Relaxed surfaces of TiSO5 (Pnma)

Miller indices refer to the conventional cell with roughly a = 11.0 Å, b = 5.2 Å, c = 6.4 Å. A slab's termination, or an adsorbate's site, needn't be the most stable one. Unless it was free, the lattice is the bulk crystal's, which may come from another functional.

A (100) slab (20 O, 4 S and 4 Ti atoms), relaxed in r2SCAN:
28
Lattice="5.2538 0 0 0 6.5852 0 0 0 26.6026" pbc="T T F"
O 1.313 3.336 7.374
S 1.313 3.539 8.774
O 0.09 4.259 9.251
O 2.537 4.259 9.251
O 1.313 2.241 9.537
Ti 3.94 5.355 10.148
O 2.662 0.023 10.405
O 5.219 0.023 10.405
Ti 1.313 1.02 11.005
O 3.94 4.439 11.794
O 2.724 2.361 11.989
O 5.157 2.361 11.989
S 3.94 3.044 12.399
O 1.313 6.552 12.753
O 3.94 3.26 13.85
S 1.313 6.337 14.204
O 0.097 5.654 14.614
O 2.53 5.654 14.614
O 1.313 1.147 14.809
Ti 3.94 4.312 15.597
O 0.035 3.315 16.198
O 2.592 3.315 16.198
Ti 1.313 2.063 16.455
O 3.94 5.534 17.066
O 2.717 0.966 17.352
O 5.164 0.966 17.352
S 3.94 0.247 17.829
O 3.94 0.043 19.228
